Relaxed structures: amorphous Al0.5Dy0.5O1.29N0.14 on GaN

The learned potential PET-MAD made the insulator by melting and quenching. DFT then relaxed each cell, the stacks only partly.

A periodic stack with two interfaces, and hydrogen caps where the channel is cut (Al24Dy24Ga120H18N128O69), relaxed in r2SCAN:
383
Lattice="9.5674 5.5237 0 -9.5674 5.5237 0 0 0 45.8741" pbc="T T T"
Ga -1.643 2.791 0.005
Ga 4.823 2.797 0.048
Ga -9.535 5.532 0.049
Ga 1.628 8.327 0.015
Ga -4.807 2.788 0.162
Ga -3.183 5.548 0.215
N -0.017 1.879 0.591
N 3.215 1.857 0.626
N 1.614 4.595 0.553
N 4.76 4.65 0.617
N 7.954 4.619 0.574
N 3.179 7.342 0.619
N 0.015 7.384 0.616
N -3.196 1.859 0.672
N -7.958 4.616 0.689
N -4.807 4.625 0.709
N -1.562 4.615 0.676
N -3.144 7.403 0.682
Ga 1.609 4.6 2.528
Ga -3.183 1.84 2.615
Ga 3.187 1.844 2.573
Ga 0.004 1.855 2.563
Ga -7.967 4.602 2.61
Ga -4.8 4.608 2.639
Ga -1.577 4.6 2.617
Ga 4.771 4.619 2.561
Ga 7.966 4.604 2.567
Ga 3.179 7.346 2.576
Ga -3.183 7.383 2.621
Ga 0.001 7.367 2.578
N 0 0 3.237
N -4.784 2.762 3.237
N -1.595 2.762 3.237
N 1.595 2.762 3.237
N 4.784 2.762 3.237
N -6.378 5.524 3.237
N -3.189 5.524 3.237
N 0 5.524 3.237
N 3.189 5.524 3.237
N 6.378 5.524 3.237
N -1.595 8.286 3.237
N 1.595 8.286 3.237
Ga 0 0 5.194
Ga -4.784 2.762 5.194
Ga -1.595 2.762 5.194
Ga 1.595 2.762 5.194
Ga 4.784 2.762 5.194
Ga -6.378 5.524 5.194
Ga -3.189 5.524 5.194
Ga 0 5.524 5.194
Ga 3.189 5.524 5.194
Ga 6.378 5.524 5.194
Ga -1.595 8.286 5.194
Ga 1.595 8.286 5.194
N -3.189 1.841 5.835
N 0 1.841 5.835
N 3.189 1.841 5.835
N -7.973 4.603 5.835
N -4.784 4.603 5.835
N -1.595 4.603 5.835
N 1.595 4.603 5.835
N 4.784 4.603 5.835
N 7.973 4.603 5.835
N -3.189 7.365 5.835
N 0 7.365 5.835
N 3.189 7.365 5.835
Ga -3.189 1.841 7.792
Ga 0 1.841 7.792
Ga 3.189 1.841 7.792
Ga -7.973 4.603 7.792
Ga -4.784 4.603 7.792
Ga -1.595 4.603 7.792
Ga 1.595 4.603 7.792
Ga 4.784 4.603 7.792
Ga 7.973 4.603 7.792
Ga -3.189 7.365 7.792
Ga 0 7.365 7.792
Ga 3.189 7.365 7.792
N 0 0 8.432
N -4.784 2.762 8.432
N -1.595 2.762 8.432
N 1.595 2.762 8.432
N 4.784 2.762 8.432
N -6.378 5.524 8.432
N -3.189 5.524 8.432
N 0 5.524 8.432
N 3.189 5.524 8.432
N 6.378 5.524 8.432
N -1.595 8.286 8.432
N 1.595 8.286 8.432
Ga 0 0 10.389
Ga -4.784 2.762 10.389
Ga -1.595 2.762 10.389
Ga 1.595 2.762 10.389
Ga 4.784 2.762 10.389
Ga -6.378 5.524 10.389
Ga -3.189 5.524 10.389
Ga 0 5.524 10.389
Ga 3.189 5.524 10.389
Ga 6.378 5.524 10.389
Ga -1.595 8.286 10.389
Ga 1.595 8.286 10.389
N -3.189 1.841 11.029
N 0 1.841 11.029
N 3.189 1.841 11.029
N -7.973 4.603 11.029
N -4.784 4.603 11.029
N -1.595 4.603 11.029
N 1.595 4.603 11.029
N 4.784 4.603 11.029
N 7.973 4.603 11.029
N -3.189 7.365 11.029
N 0 7.365 11.029
N 3.189 7.365 11.029
H -3.189 1.841 12.049
H 0 1.841 12.049
H 3.189 1.841 12.049
H -7.973 4.603 12.049
H -1.595 4.603 12.049
H 4.784 4.603 12.049
H -3.189 7.365 12.049
H 0 7.365 12.049
H 3.189 7.365 12.049
H -3.189 1.841 16.009
H 0 1.841 16.009
H 3.189 1.841 16.009
H -7.973 4.603 16.009
H -1.595 4.603 16.009
H 4.784 4.603 16.009
H -3.189 7.365 16.009
H 0 7.365 16.009
H 3.189 7.365 16.009
N -3.189 1.841 17.029
N 0 1.841 17.029
N 3.189 1.841 17.029
N -7.973 4.603 17.029
N -4.784 4.603 17.029
N -1.595 4.603 17.029
N 1.595 4.603 17.029
N 4.784 4.603 17.029
N 7.973 4.603 17.029
N -3.189 7.365 17.029
N 0 7.365 17.029
N 3.189 7.365 17.029
Ga 0 0 17.669
Ga -4.784 2.762 17.669
Ga -1.595 2.762 17.669
Ga 1.595 2.762 17.669
Ga 4.784 2.762 17.669
Ga -6.378 5.524 17.669
Ga -3.189 5.524 17.669
Ga 0 5.524 17.669
Ga 3.189 5.524 17.669
Ga 6.378 5.524 17.669
Ga -1.595 8.286 17.669
Ga 1.595 8.286 17.669
N 0 0 19.626
N -4.784 2.762 19.626
N -1.595 2.762 19.626
N 1.595 2.762 19.626
N 4.784 2.762 19.626
N -6.378 5.524 19.626
N -3.189 5.524 19.626
N 0 5.524 19.626
N 3.189 5.524 19.626
N 6.378 5.524 19.626
N -1.595 8.286 19.626
N 1.595 8.286 19.626
Ga -3.189 1.841 20.266
Ga 0 1.841 20.266
Ga 3.189 1.841 20.266
Ga -7.973 4.603 20.266
Ga -4.784 4.603 20.266
Ga -1.595 4.603 20.266
Ga 1.595 4.603 20.266
Ga 4.784 4.603 20.266
Ga 7.973 4.603 20.266
Ga -3.189 7.365 20.266
Ga 0 7.365 20.266
Ga 3.189 7.365 20.266
N -3.189 1.841 22.223
N 0 1.841 22.223
N 3.189 1.841 22.223
N -7.973 4.603 22.223
N -4.784 4.603 22.223
N -1.595 4.603 22.223
N 1.595 4.603 22.223
N 4.784 4.603 22.223
N 7.973 4.603 22.223
N -3.189 7.365 22.223
N 0 7.365 22.223
N 3.189 7.365 22.223
Ga 0 0 22.863
Ga -4.784 2.762 22.863
Ga -1.595 2.762 22.863
Ga 1.595 2.762 22.863
Ga 4.784 2.762 22.863
Ga -6.378 5.524 22.863
Ga -3.189 5.524 22.863
Ga 0 5.524 22.863
Ga 3.189 5.524 22.863
Ga 6.378 5.524 22.863
Ga -1.595 8.286 22.863
Ga 1.595 8.286 22.863
N 0 0 24.82
N -4.784 2.762 24.82
N -1.595 2.762 24.82
N 1.595 2.762 24.82
N 4.784 2.762 24.82
N -6.378 5.524 24.82
N -3.189 5.524 24.82
N 0 5.524 24.82
N 3.189 5.524 24.82
N 6.378 5.524 24.82
N -1.595 8.286 24.82
N 1.595 8.286 24.82
Ga 1.599 4.595 25.445
Ga -1.592 10.124 25.447
Ga -3.197 1.847 25.469
Ga -0.012 1.842 25.455
Ga 3.178 1.835 25.482
Ga -7.962 4.601 25.459
Ga -4.78 4.607 25.483
Ga -1.6 4.605 25.471
Ga 4.791 4.603 25.491
Ga -3.187 7.357 25.478
Ga 0.002 7.374 25.462
Ga 3.183 7.357 25.487
N -0.072 1.82 27.397
N -7.934 4.592 27.38
N -4.774 4.604 27.428
N -1.592 4.61 27.417
N 1.608 4.554 27.367
N -0.013 7.379 27.405
N 6.331 7.385 27.421
N -1.58 10.109 27.379
N 3.147 1.828 27.462
N 4.826 4.582 27.486
N -3.196 7.347 27.452
N 3.168 7.298 27.461
Ga 0.032 5.522 27.959
Ga -4.803 8.241 28.045
Ga -1.604 8.285 28.02
Ga 0.033 11.023 27.973
Ga 1.508 2.722 28.067
Ga -1.636 2.78 28.055
Ga 3.179 5.446 28.076
Ga -6.379 5.503 28.089
Ga 6.443 5.561 28.067
Ga 1.589 8.263 28.139
Ga 4.719 8.279 28.051
Ga -3.162 5.511 28.175
O 0.313 5.556 29.757
O 0.14 10.95 29.813
O -1.933 2.844 29.914
O 1.063 2.782 29.864
O 3.077 4.911 29.893
O 6.843 5.673 29.857
O -4.958 2.974 29.962
O -6.147 5.441 29.994
O -4.865 7.993 29.951
O -1.533 8.468 29.97
N 1.605 8.486 29.978
N -3.172 5.47 30.097
Al -3.371 3.662 30.539
Al 0.108 9.302 30.538
Al 1.395 4.376 30.558
Al -6.515 3.786 30.679
Al -4.715 6.332 30.733
Al 4.075 3.816 30.928
Al 7.07 4.292 30.864
Dy -0.6 1.53 31.108
Dy -1.06 6.216 31.335
O 5.524 4.401 31.714
O -0.992 9.994 31.841
O 2.718 3.573 31.96
O 0.255 4.459 32.016
O -3.669 3.359 32.241
O 2.53 9.524 32.408
N -4.799 6.239 32.546
Dy 5.44 6.532 32.68
O -2 1.282 32.825
N 0.21 7.589 32.769
O 0.811 1.892 33.126
Al 1.367 3.57 33.054
Al -3.673 4.848 33.139
O -2.109 5.715 33.262
Al 1.951 7.997 33.276
Al -0.654 9.119 33.359
Dy -6.85 6.092 33.477
O 3.566 7.312 33.546
O -2.186 8.748 34.111
O 1.64 4.587 34.408
O 0.144 10.348 34.368
O 5.388 5.344 34.519
Dy -0.889 1.586 34.645
Dy -0.246 5.868 34.59
Dy -3.747 7.107 34.641
O -4.14 4.775 34.857
O 3.545 2.071 34.987
O 1.567 8.065 35.124
Al 6.661 4.37 35.213
O -0.805 3.717 35.397
Dy 3.549 4.307 35.438
O -6.882 5.03 35.432
Dy 4.044 8.619 35.412
Al 1.16 9.702 35.682
O -3.514 2.471 36.177
O 7.649 5.5 36.159
O -2.32 6.39 36.227
O -3.82 8.777 36.212
O 0.365 1.421 36.52
O 0.513 5.632 36.627
Al 0.431 3.858 36.79
Dy -2.52 4.285 36.864
Dy -7.023 6.78 36.965
O 2.141 3.433 37.184
O 4.038 5.484 37.206
Al 9.054 5.602 37.284
O 3.267 8.395 37.391
N 0.609 9.724 37.438
Dy 5.93 6.316 37.479
Dy 1.108 7.383 37.63
Dy -2.944 7.524 37.999
O -0.763 3.59 38.084
O -5.248 7.342 38.325
Dy 3.867 3.962 38.767
O 6.154 4.197 38.807
O 8.339 6.013 38.864
O -0.796 7.406 38.873
O -3.449 5.356 39.016
Al 3.605 8.071 39.052
O 1.757 1.092 39.212
O 5.31 7.614 39.171
O 2.372 6.833 39.389
Dy -0.045 2.472 39.819
Al 7.345 4.866 39.895
Dy 0.937 10.21 39.87
O -6.473 3.877 40.095
Dy -5.666 6.047 40.101
Al -2.747 4.869 40.557
Al -0.829 7.6 40.611
O -2.156 3.2 40.764
O 3.656 4.421 40.813
Al 6.021 7.541 40.761
N -1.092 9.406 40.908
O 0.817 4.148 41.037
O 6.72 5.995 41.084
O -1.911 6.296 41.21
Dy 2.194 5.874 41.311
O -4.917 7.385 41.545
O -7.499 5.456 41.716
O 0.562 7.374 41.717
O 4.568 7.446 41.81
O -0.107 1.428 41.922
O -4.006 4.626 41.907
Dy -6.462 3.751 42.615
Dy 8.091 5.29 42.715
Dy 3.553 3.384 42.774
Dy -0.106 3.542 42.883
Dy -3.257 7.047 42.871
Al -8.117 6.338 43.162
Al 4.786 6.597 43.366
Al 0.168 7.372 43.441
Al -3.439 3.912 43.477
N 3.33 5.563 43.687
N 1.672 2.573 43.824
O -1.383 8.181 43.907
O -1.976 3.062 43.997
O -6.589 5.445 44.034
O 0.014 5.666 43.972
O 6.29 5.852 43.982
O 1.587 8.259 44.021
O -4.753 2.846 44.12
O -9.391 5.487 44.102
O -4.428 8.382 44.12
O -3.308 5.444 44.272
Ga 3.165 5.52 45.606
Ga 1.633 2.742 45.722
Ga 6.341 5.555 45.849
Ga -1.576 8.296 45.824
Ga -6.379 5.544 45.852
Ga 0.018 5.531 45.857

A periodic stack with two interfaces, and hydrogen caps where the channel is cut (Al24Dy24Ga120H18N128O69), relaxed in r2SCAN:
383
Lattice="9.5674 5.5237 0 -9.5674 5.5237 0 0 0 46.6461" pbc="T T T"
Ga -1.563 2.751 0.031
Ga 6.407 5.531 0.022
Ga -4.766 8.273 0.046
Ga -4.72 2.866 0.052
Ga -9.538 5.512 0.051
Ga -1.562 8.308 0.339
N 0.05 1.846 0.634
N -1.542 4.616 0.63
N 1.6 4.62 0.631
N 4.797 4.599 0.628
N 0.03 7.342 0.6
N 3.212 7.404 0.56
N 1.624 10.081 0.621
N -3.169 1.86 0.672
N 7.982 4.614 0.716
N -4.732 4.689 0.659
N -6.363 7.34 0.66
N -3.148 7.362 0.659
Ga 3.19 7.373 2.545
Ga -3.187 1.848 2.604
Ga 0.011 1.848 2.585
Ga -4.781 4.621 2.592
Ga -1.587 4.606 2.579
Ga 1.596 4.602 2.581
Ga 4.781 4.605 2.581
Ga 0.028 7.35 2.608
Ga -6.383 7.355 2.586
Ga -3.202 7.352 2.629
Ga 1.607 10.117 2.567
Ga 7.971 4.624 2.656
N 0 0 3.237
N -4.784 2.762 3.237
N -1.595 2.762 3.237
N 1.595 2.762 3.237
N 4.784 2.762 3.237
N -6.378 5.524 3.237
N -3.189 5.524 3.237
N 0 5.524 3.237
N 3.189 5.524 3.237
N 6.378 5.524 3.237
N -1.595 8.286 3.237
N 1.595 8.286 3.237
Ga 0 0 5.194
Ga -4.784 2.762 5.194
Ga -1.595 2.762 5.194
Ga 1.595 2.762 5.194
Ga 4.784 2.762 5.194
Ga -6.378 5.524 5.194
Ga -3.189 5.524 5.194
Ga 0 5.524 5.194
Ga 3.189 5.524 5.194
Ga 6.378 5.524 5.194
Ga -1.595 8.286 5.194
Ga 1.595 8.286 5.194
N -3.189 1.841 5.834
N 0 1.841 5.834
N 3.189 1.841 5.834
N -7.973 4.603 5.834
N -4.784 4.603 5.834
N -1.595 4.603 5.834
N 1.595 4.603 5.834
N 4.784 4.603 5.834
N 7.973 4.603 5.834
N -3.189 7.365 5.834
N 0 7.365 5.834
N 3.189 7.365 5.834
Ga -3.189 1.841 7.792
Ga 0 1.841 7.792
Ga 3.189 1.841 7.792
Ga -7.973 4.603 7.792
Ga -4.784 4.603 7.792
Ga -1.595 4.603 7.792
Ga 1.595 4.603 7.792
Ga 4.784 4.603 7.792
Ga 7.973 4.603 7.792
Ga -3.189 7.365 7.792
Ga 0 7.365 7.792
Ga 3.189 7.365 7.792
N 0 0 8.432
N -4.784 2.762 8.432
N -1.595 2.762 8.432
N 1.595 2.762 8.432
N 4.784 2.762 8.432
N -6.378 5.524 8.432
N -3.189 5.524 8.432
N 0 5.524 8.432
N 3.189 5.524 8.432
N 6.378 5.524 8.432
N -1.595 8.286 8.432
N 1.595 8.286 8.432
Ga 0 0 10.389
Ga -4.784 2.762 10.389
Ga -1.595 2.762 10.389
Ga 1.595 2.762 10.389
Ga 4.784 2.762 10.389
Ga -6.378 5.524 10.389
Ga -3.189 5.524 10.389
Ga 0 5.524 10.389
Ga 3.189 5.524 10.389
Ga 6.378 5.524 10.389
Ga -1.595 8.286 10.389
Ga 1.595 8.286 10.389
N -3.189 1.841 11.029
N 0 1.841 11.029
N 3.189 1.841 11.029
N -7.973 4.603 11.029
N -4.784 4.603 11.029
N -1.595 4.603 11.029
N 1.595 4.603 11.029
N 4.784 4.603 11.029
N 7.973 4.603 11.029
N -3.189 7.365 11.029
N 0 7.365 11.029
N 3.189 7.365 11.029
H -3.189 1.841 12.049
H 0 1.841 12.049
H 3.189 1.841 12.049
H -7.973 4.603 12.049
H -1.595 4.603 12.049
H 4.784 4.603 12.049
H -3.189 7.365 12.049
H 0 7.365 12.049
H 3.189 7.365 12.049
H -3.189 1.841 16.009
H 0 1.841 16.009
H 3.189 1.841 16.009
H -7.973 4.603 16.009
H -1.595 4.603 16.009
H 4.784 4.603 16.009
H -3.189 7.365 16.009
H 0 7.365 16.009
H 3.189 7.365 16.009
N -3.189 1.841 17.029
N 0 1.841 17.029
N 3.189 1.841 17.029
N -7.973 4.603 17.029
N -4.784 4.603 17.029
N -1.595 4.603 17.029
N 1.595 4.603 17.029
N 4.784 4.603 17.029
N 7.973 4.603 17.029
N -3.189 7.365 17.029
N 0 7.365 17.029
N 3.189 7.365 17.029
Ga 0 0 17.669
Ga -4.784 2.762 17.669
Ga -1.595 2.762 17.669
Ga 1.595 2.762 17.669
Ga 4.784 2.762 17.669
Ga -6.378 5.524 17.669
Ga -3.189 5.524 17.669
Ga 0 5.524 17.669
Ga 3.189 5.524 17.669
Ga 6.378 5.524 17.669
Ga -1.595 8.286 17.669
Ga 1.595 8.286 17.669
N 0 0 19.626
N -4.784 2.762 19.626
N -1.595 2.762 19.626
N 1.595 2.762 19.626
N 4.784 2.762 19.626
N -6.378 5.524 19.626
N -3.189 5.524 19.626
N 0 5.524 19.626
N 3.189 5.524 19.626
N 6.378 5.524 19.626
N -1.595 8.286 19.626
N 1.595 8.286 19.626
Ga -3.189 1.841 20.266
Ga 0 1.841 20.266
Ga 3.189 1.841 20.266
Ga -7.973 4.603 20.266
Ga -4.784 4.603 20.266
Ga -1.595 4.603 20.266
Ga 1.595 4.603 20.266
Ga 4.784 4.603 20.266
Ga 7.973 4.603 20.266
Ga -3.189 7.365 20.266
Ga 0 7.365 20.266
Ga 3.189 7.365 20.266
N -3.189 1.841 22.223
N 0 1.841 22.223
N 3.189 1.841 22.223
N -7.973 4.603 22.223
N -4.784 4.603 22.223
N -1.595 4.603 22.223
N 1.595 4.603 22.223
N 4.784 4.603 22.223
N 7.973 4.603 22.223
N -3.189 7.365 22.223
N 0 7.365 22.223
N 3.189 7.365 22.223
Ga 0 0 22.863
Ga -4.784 2.762 22.863
Ga -1.595 2.762 22.863
Ga 1.595 2.762 22.863
Ga 4.784 2.762 22.863
Ga -6.378 5.524 22.863
Ga -3.189 5.524 22.863
Ga 0 5.524 22.863
Ga 3.189 5.524 22.863
Ga 6.378 5.524 22.863
Ga -1.595 8.286 22.863
Ga 1.595 8.286 22.863
N 0 0 24.82
N -4.784 2.762 24.82
N -1.595 2.762 24.82
N 1.595 2.762 24.82
N 4.784 2.762 24.82
N -6.378 5.524 24.82
N -3.189 5.524 24.82
N 0 5.524 24.82
N 3.189 5.524 24.82
N 6.378 5.524 24.82
N -1.595 8.286 24.82
N 1.595 8.286 24.82
Ga -4.803 4.589 25.432
Ga -1.576 4.597 25.445
Ga 0 1.836 25.455
Ga 3.177 1.845 25.472
Ga 1.6 4.605 25.492
Ga 4.774 4.619 25.468
Ga -3.173 7.396 25.467
Ga -0.009 7.378 25.507
Ga 3.179 7.357 25.486
Ga 6.364 7.358 25.466
Ga -1.598 10.114 25.494
Ga 1.59 10.117 25.476
N -0.048 1.834 27.395
N 3.139 1.855 27.419
N -4.809 4.594 27.396
N -1.611 4.597 27.448
N 1.571 4.591 27.44
N 4.758 4.618 27.391
N 3.163 7.34 27.407
N -0.043 7.381 27.43
N 6.316 7.356 27.395
N -1.607 10.094 27.432
N 1.583 10.119 27.416
N -3.168 7.388 27.463
Ga -3.222 5.534 27.747
Ga -1.672 2.731 28.006
Ga 4.758 2.786 27.987
Ga -6.406 5.529 28.047
Ga -0.024 11.032 28
Ga 1.522 2.766 28.063
Ga 6.366 5.5 28.051
Ga -0.004 5.553 28.076
Ga 1.59 8.258 28.119
Ga 4.721 8.261 28.081
Ga 3.192 5.508 28.151
Ga -1.569 8.3 28.34
O -1.693 2.493 29.831
O 4.726 2.845 29.786
O -0.004 0.031 29.916
O 1.256 2.518 29.937
O 6.332 5.463 29.862
O -6.275 5.578 29.859
O 0.074 5.677 29.899
O 4.675 8.341 29.903
O 3.009 5.547 29.974
N 1.551 8.241 30.001
N -1.464 8.452 30.263
Al -0.25 1.745 30.466
Al 1.61 6.411 30.537
Al 0.124 9.344 30.575
Dy 3.152 1.945 30.936
Dy 6.07 7.207 31.072
Dy 6.017 3.69 31.231
Dy -6.398 3.908 31.241
Dy -1.117 6.495 31.611
O -3.307 6.599 31.741
O -0.701 1.849 32.19
O 0.82 9.639 32.178
O 5.383 5.576 32.322
O 1.293 6.116 32.264
O 4.041 3.179 32.545
O -4.48 3.9 32.463
O -6.85 6.163 32.693
Al -3.495 5.274 32.827
O 3.24 7.723 32.871
O -1.783 4.661 33.059
Dy 3.415 5.315 33.07
Al -1.48 2.944 33.39
Dy 0.675 0.458 33.53
O -0.862 7.299 33.666
O -3.073 2.294 33.823
Dy 1.133 8.09 33.78
Al 4.699 8.162 33.779
Dy -5.846 7.282 34.324
O -3.877 5.949 34.436
O -0.644 2.57 34.867
O 4.401 6.593 34.937
O 0.639 9.896 34.854
O 3.048 3.845 35.028
O 1.779 1.288 35.243
O -5.49 3.644 35.192
Dy -1.545 6.047 35.237
Al -4.441 4.961 35.883
Dy -2.637 1.898 36.017
O 1.842 7.799 36.121
Dy 1.137 3.169 36.164
Al 3.642 7.555 36.242
O -2.789 4.464 36.348
O 6.737 5.276 36.276
Dy 4.608 4.67 36.367
Dy -7.627 4.853 36.516
O 0.243 5.227 36.451
N -5.526 6.116 36.701
O -0.987 7.441 36.958
Al 0.696 6.831 37.131
O 3.365 6.091 37.329
O 5.006 8.089 37.321
Dy -1.895 9.425 37.644
O -1.167 2.359 37.673
O -4.11 8.596 37.66
O 0.145 10.259 37.839
O 2.553 2.9 37.919
Al -5.422 7.4 37.944
Dy -1.937 4.349 38.363
O -6.789 4.035 38.514
Al -5.225 3.306 38.795
O 1.328 6.738 38.871
Al 3.088 6.268 39.018
Al -1.208 1.373 39.168
O 7.198 5.569 39.279
O -3.864 4.274 39.383
Al 2.68 3.258 39.664
O 3.611 4.737 39.72
Dy 1.017 9.914 39.733
O -5.726 7.324 39.823
O 0.289 0.931 39.94
O -0.722 5.342 40.005
N 4.022 7.475 40.078
O -1.621 2.841 40.171
O -0.555 8.276 40.244
Al 0.298 6.722 40.351
Dy 5.583 5.259 40.77
N 1.35 3.337 40.979
Al -0.419 3.901 40.985
Dy -3.548 3.415 41.345
Al 1.138 1.516 41.351
O -7.285 5.598 41.393
Al -5.683 6.383 41.368
Al 3.095 7.207 41.667
Al -1.378 8.808 41.73
O -3.121 8.948 41.722
N 1.31 6.688 41.952
O 6.341 6.872 42.241
O -0.512 10.225 42.174
N -4.42 5.383 42.322
O 3.877 5.667 42.267
O -1.417 4.124 42.439
O 3.639 2.24 42.576
O 3.71 8.5 42.738
O 0.658 1.432 42.994
Dy 2.313 4.339 43.035
O -1.199 7.564 43.03
Dy -3.424 7.233 43.238
Dy -1.385 0.984 43.525
Dy 1.27 10.256 43.475
Al 0.404 7.009 43.568
Al -5.211 4.384 43.724
Dy 4.837 6.694 43.95
Al -1.435 4.507 44.133
Al -6.269 7.285 44.252
O 0.059 5.484 44.593
N -6.394 5.49 44.658
O 1.197 8.196 44.652
O 2.111 2.911 44.841
O -2.712 5.589 44.767
O 3.15 5.575 44.789
O -1.434 2.905 44.856
O -4.508 3.194 44.884
O 6.514 5.695 44.871
O -4.692 7.894 44.902
O -0.172 10.823 44.938
Ga 1.591 8.28 46.489
Ga 1.646 2.78 46.62
Ga -6.363 5.496 46.573
Ga -3.124 5.534 46.589
Ga 0.044 5.509 46.578
Ga 3.191 5.513 46.598
